Relaxed structures from a DFT study of perovskite SrTiO3 with 1 La for Sr and 1 Al for Ti in 4 formula units; lowest arrangement found, (110) film at +2% biaxial strain

They can include metastable forms, forms that only their symmetry keeps from distorting, and reference structures, such as a clean host or a free molecule. Many lattices were held, and may come from another functional. Learned potentials proposed many of the starting structures, and made any amorphous part.

A crystal, started in the perovskite structure (1 Al, 1 La, 12 O, 3 Sr and 3 Ti atoms), relaxed in PBEsol while clamped as a (110) film:
20
Lattice="3.7971 3.8127 0.0099 3.937 -3.937 0 0 0 -7.874" pbc="T T T"
O 2.036 -2.011 -7.869
O 5.769 -2.005 -7.858
Ti 5.82 -1.979 -5.899
Ti 1.934 -1.922 -5.933
O 1.646 -0.051 -5.929
O 6.108 -0.128 -5.86
O 3.837 1.508 -5.904
O 3.912 -1.689 -5.755
Sr 3.934 -3.91 -3.877
O 2.003 1.832 -3.937
O 5.678 1.852 -3.922
La 3.836 -0.005 -3.833
O 3.886 -2.067 -2.059
Al 1.963 -1.963 -1.966
O 2.051 -0.051 -1.983
O 5.673 -0.075 -2.039
Ti 5.83 -2.02 -1.946
O 3.841 1.955 -1.914
Sr 3.922 -3.919 -0.076
Sr 3.853 -0.055 -0.054

A crystal, started in the perovskite structure (1 Al, 1 La, 12 O, 3 Sr and 3 Ti atoms), relaxed in r2SCAN+rVV10 while clamped as a (110) film:
20
Lattice="3.8095 3.8136 0.0041 3.9425 -3.9425 0 0 0 -7.885" pbc="T T T"
O 1.997 -1.99 -7.884
O 5.819 -2.028 -7.873
Ti 5.834 -1.996 -5.914
Ti 1.945 -1.936 -5.945
O 6.095 -0.124 -5.889
O 1.671 -0.045 -5.917
O 3.845 1.541 -5.882
O 3.916 -1.711 -5.819
Sr 3.937 -3.923 -3.882
O 5.743 1.842 -3.928
O 1.951 1.872 -3.944
La 3.855 -0.034 -3.841
O 3.89 -2.057 -2.021
Ti 5.842 -2.027 -1.951
O 2.037 -0.055 -1.999
O 5.706 -0.074 -2.022
Al 5.775 1.846 -1.963
O 3.855 1.935 -1.961
Sr 3.932 -3.928 -0.076
Sr 3.864 -0.057 -0.055

A crystal, started in the perovskite structure (1 Al, 1 La, 12 O, 3 Sr and 3 Ti atoms), relaxed in LDA while clamped as a (110) film:
20
Lattice="3.7662 3.7678 0.0106 3.9019 -3.9019 0 0 0 -7.8038" pbc="T T T"
O 2.007 -1.993 -7.802
O 5.725 -1.979 -7.787
Ti 1.937 -1.931 -5.88
O 1.614 -0.036 -5.883
Ti 5.78 -1.997 -5.85
O 6.049 -0.117 -5.798
O 3.796 1.498 -5.843
O 3.869 -1.654 -5.722
O 1.963 1.816 -3.9
O 5.645 1.847 -3.885
Sr 3.903 -3.889 -3.842
La 3.814 -0.032 -3.801
O 3.85 -2.055 -2.029
O 2.035 -0.053 -1.953
O 5.622 -0.078 -2.026
Ti 5.781 -2.013 -1.929
Al 5.712 1.821 -1.936
O 3.81 1.934 -1.906
Sr 3.829 -0.068 -0.052
Sr 7.657 -0.126 -0.064
